Relaxed point defects in BaSn3O4 (P-62c)

Each is one defect in a periodic cell, named by the atoms that it adds and removes. Nearby atoms may have rearranged, and its site needn't be the most stable one. Unless it was free, the lattice is the bulk crystal's, which may come from another functional.

One interstitial Sc atom (Ba6O24ScSn18, charge +3), loosely relaxed in r2SCAN:
49
Lattice="7.7079 0 -6.0686 -3.8539 6.6752 -6.0686 3.8539 6.6752 6.0686" pbc="T T T"
Sn 1.951 5.441 -7.575
Sn 5.848 5.648 -7.574
Sn 3.733 8.92 -7.582
O 6.625 1.799 -6.109
O 2.352 4.11 -6.059
O -1.769 6.697 -6.1
O 6.8 6.654 -6.053
O 2.386 9.24 -6.061
O 6.667 11.528 -6.105
Ba 7.608 4.327 -4.671
Ba -0.09 4.588 -4.668
Ba 3.996 11.108 -4.671
O 3.872 2.219 -4.642
O -0.01 8.862 -4.646
O 7.677 8.922 -4.649
Sn 3.706 4.377 -4.524
Sn 5.893 7.698 -4.521
Sn 1.946 7.938 -4.525
Sn 5.582 1.105 -4.283
Sn -1.847 7.969 -4.278
Sn 7.813 10.959 -4.279
O 6.857 6.602 -3.05
O 6.153 2.564 -2.988
O 2.28 4.086 -3.046
O -0.878 6.73 -2.986
O 2.398 9.323 -3.047
O 6.26 10.727 -2.984
Sn 0.011 2.393 -1.865
Sn 9.468 5.488 -1.868
Sn 2.048 12.119 -1.858
Ba 3.748 2.233 -1.453
O -0.085 4.422 -1.473
O 7.761 4.387 -1.484
Sn 1.854 5.456 -1.529
Sn 5.895 5.543 -1.531
Sn 3.794 9.007 -1.528
O 3.86 11.194 -1.469
Ba 7.736 8.812 -1.445
Ba 0.043 8.973 -1.447
O 2.326 4.103 -0.025
O 6.851 6.623 -0.031
O 2.376 9.28 -0.034
Sn 3.761 4.363 1.446
Sn 5.885 7.72 1.439
Sn 1.899 7.907 1.439
O 6.905 6.683 2.946
O 2.281 9.31 2.948
O 2.353 3.991 2.956
Sc 3.846 6.669 6.029

One interstitial Sc atom (Ba6O24ScSn18, charge +1), loosely relaxed in r2SCAN:
49
Lattice="7.7079 0 -6.0686 -3.8539 6.6752 -6.0686 3.8539 6.6752 6.0686" pbc="T T T"
Sn 3.954 7.133 -8.64
Sn 1.793 5.431 -7.517
Sn 6.094 5.494 -7.479
Sc 3.916 9.57 -7.24
O 5.61 10.509 -6.191
O 6.309 2.51 -6.007
O 2.421 4.178 -6.015
O 6.963 6.605 -5.971
O -0.803 6.735 -6
O 2.521 9.374 -5.921
Sn 7.259 11.062 -4.7
Sn 5.668 1.167 -4.608
Sn 5.837 7.775 -4.638
O 7.639 8.969 -4.618
Ba 0.042 4.408 -4.464
Ba 7.743 4.4 -4.512
Sn 3.836 4.485 -4.506
Sn 2.054 7.924 -4.489
O 3.936 2.351 -4.405
Sn -1.605 7.784 -4.448
O 0.14 8.933 -4.437
Ba 3.621 11.293 -4.307
O 2.488 4.196 -2.978
O -0.699 6.587 -2.982
O 6.035 10.768 -3.031
O 6.559 2.294 -2.893
O 6.677 6.999 -2.949
O 2.445 9.21 -2.922
O 7.558 4.78 -1.792
Sn -0.037 2.226 -1.482
Ba 4.022 2.3 -1.451
Sn 9.545 5.504 -1.494
Sn 5.781 5.892 -1.484
Ba 0.108 8.854 -1.469
Ba 7.713 9.038 -1.535
O 0.154 4.354 -1.447
Sn 1.991 5.464 -1.423
Sn 3.81 8.994 -1.394
O 3.778 11.162 -1.395
Sn 1.984 12.413 -1.394
O 2.489 4.114 0.087
O 6.78 6.832 0.085
O 2.399 9.196 0.095
Sn 1.816 7.911 1.6
Sn 5.926 7.946 1.623
Sn 3.793 4.403 1.653
O 2.35 4.09 3.128
O 2.386 9.23 3.11
O 6.788 6.829 3.167

One interstitial Sc atom (Ba6O24ScSn18, charge -1), loosely relaxed in r2SCAN:
49
Lattice="7.7079 0 -6.0686 -3.8539 6.6752 -6.0686 3.8539 6.6752 6.0686" pbc="T T T"
Sn 4.123 6.84 -8.331
Sn 1.705 5.579 -7.521
Sn 6.389 5.642 -7.541
Sc 3.837 9.514 -7.31
O 5.59 10.46 -6.229
O 6.252 2.532 -6.016
O 2.389 4.225 -6.033
O -1.01 6.544 -5.911
O 7.149 6.67 -5.915
O 2.471 9.399 -5.932
Sn 5.893 7.811 -4.635
Sn 1.964 7.88 -4.551
Sn 7.248 11.164 -4.64
Sn 5.754 1.219 -4.485
Ba 0.058 4.423 -4.531
Ba 7.807 4.365 -4.526
Sn 3.835 4.469 -4.542
Sn -1.775 7.796 -4.455
O 0.104 8.925 -4.544
O 7.649 9.054 -4.54
O 3.914 2.307 -4.419
Ba 3.635 11.258 -4.307
O 2.501 4.197 -3
O -0.361 6.668 -3.018
O 2.385 9.115 -2.955
O 5.973 10.831 -3.037
O 6.505 2.404 -2.917
O 6.721 7.058 -2.92
O 7.589 4.781 -1.817
Sn 2.1 5.516 -1.469
Sn 9.567 5.471 -1.47
Sn 5.824 5.88 -1.517
Ba 0.081 8.927 -1.485
Ba 7.683 9.138 -1.509
Sn -0.058 2.206 -1.449
Ba 3.915 2.218 -1.428
O 0.256 4.343 -1.39
Sn 3.752 8.947 -1.416
O 3.659 11.042 -1.442
Sn 1.894 12.288 -1.397
O 2.574 4.195 0.043
O 6.783 6.789 0.091
O 2.343 9.166 0.091
Sn 3.848 4.372 1.623
Sn 1.791 7.94 1.645
Sn 5.894 7.918 1.588
O 2.381 4.105 3.092
O 2.375 9.302 3.13
O 6.629 6.786 3.163

One interstitial Sc atom (Ba6O24ScSn18, atomic moments summing to 0.6 μB), loosely relaxed in r2SCAN:
49
Lattice="7.7079 0 -6.0686 -3.8539 6.6752 -6.0686 3.8539 6.6752 6.0686" pbc="T T T"
Sn 4.029 7.071 -8.478
Sn 1.74 5.512 -7.517
Sn 6.186 5.512 -7.514
Sc 3.896 9.574 -7.236
O 5.603 10.516 -6.191
O 6.302 2.51 -6
O 2.419 4.214 -6.032
O -0.868 6.643 -5.965
O 7.018 6.609 -5.962
O 2.492 9.418 -5.913
Sn 5.849 7.776 -4.652
Sn 7.247 11.099 -4.675
O 7.63 8.998 -4.603
Sn 5.718 1.179 -4.547
Ba 0.056 4.412 -4.494
Ba 7.79 4.369 -4.524
Sn 3.841 4.482 -4.525
Sn -1.687 7.792 -4.467
Sn 2.014 7.913 -4.53
O 0.118 8.93 -4.471
O 3.939 2.337 -4.4
Ba 3.634 11.29 -4.283
O 2.502 4.202 -2.991
O -0.602 6.608 -3.008
O 6.016 10.804 -3.022
O 6.572 2.288 -2.875
O 6.685 7.029 -2.944
O 2.413 9.163 -2.939
O 7.577 4.786 -1.817
Sn -0.042 2.205 -1.473
Sn 9.563 5.506 -1.487
Sn 5.802 5.89 -1.499
Ba 0.079 8.865 -1.492
Ba 7.702 9.086 -1.526
Ba 3.978 2.253 -1.436
O 0.206 4.337 -1.431
Sn 2.026 5.489 -1.447
Sn 3.773 8.964 -1.403
O 3.725 11.093 -1.418
Sn 1.951 12.357 -1.39
O 2.541 4.161 0.061
O 6.79 6.822 0.082
O 2.363 9.184 0.09
Sn 3.823 4.391 1.643
Sn 1.793 7.922 1.612
Sn 5.92 7.942 1.606
O 2.371 4.111 3.117
O 2.376 9.25 3.116
O 6.716 6.815 3.166

One interstitial Sc atom (Ba6O24ScSn18, charge +2, atomic moments summing to 0.6 μB), loosely relaxed in r2SCAN:
49
Lattice="7.7079 0 -6.0686 -3.8539 6.6752 -6.0686 3.8539 6.6752 6.0686" pbc="T T T"
Sn 3.858 7.106 -8.779
Sn 1.753 5.417 -7.491
Sn 6.063 5.472 -7.504
Sc 3.961 9.583 -7.262
O 5.725 10.534 -6.153
O 6.249 2.586 -6.027
O 2.388 4.176 -5.994
O 6.9 6.615 -6.011
O -0.762 6.719 -6.022
O 2.583 9.347 -5.944
Sn 7.302 10.996 -4.68
Sn 5.627 1.252 -4.645
Sn 5.826 7.756 -4.632
O 7.641 8.935 -4.61
Ba 0.019 4.398 -4.454
Sn 3.802 4.524 -4.495
Ba 7.723 4.466 -4.497
Sn -1.583 7.788 -4.498
Sn 2.071 7.91 -4.511
O 0.156 8.934 -4.463
O 3.922 2.379 -4.364
Ba 3.631 11.287 -4.313
O 2.475 4.205 -2.96
O -0.753 6.605 -2.987
O 6.674 6.942 -2.968
O 6.064 10.791 -3.02
O 6.626 2.339 -2.881
O 2.467 9.179 -2.94
O 7.601 4.8 -1.692
Sn -0.057 2.245 -1.47
Sn 9.613 5.492 -1.485
Ba 0.157 8.821 -1.481
Ba 7.683 9.045 -1.548
Ba 4.023 2.328 -1.448
O 0.132 4.367 -1.448
Sn 1.976 5.463 -1.407
Sn 5.797 5.897 -1.438
Sn 3.821 8.968 -1.401
O 3.764 11.137 -1.409
Sn 1.985 12.405 -1.394
O 2.467 4.112 0.104
O 6.811 6.876 0.105
O 2.405 9.171 0.087
Sn 1.839 7.895 1.602
Sn 5.912 7.946 1.65
Sn 3.768 4.399 1.67
O 2.375 9.223 3.107
O 2.316 4.031 3.151
O 6.789 6.817 3.17
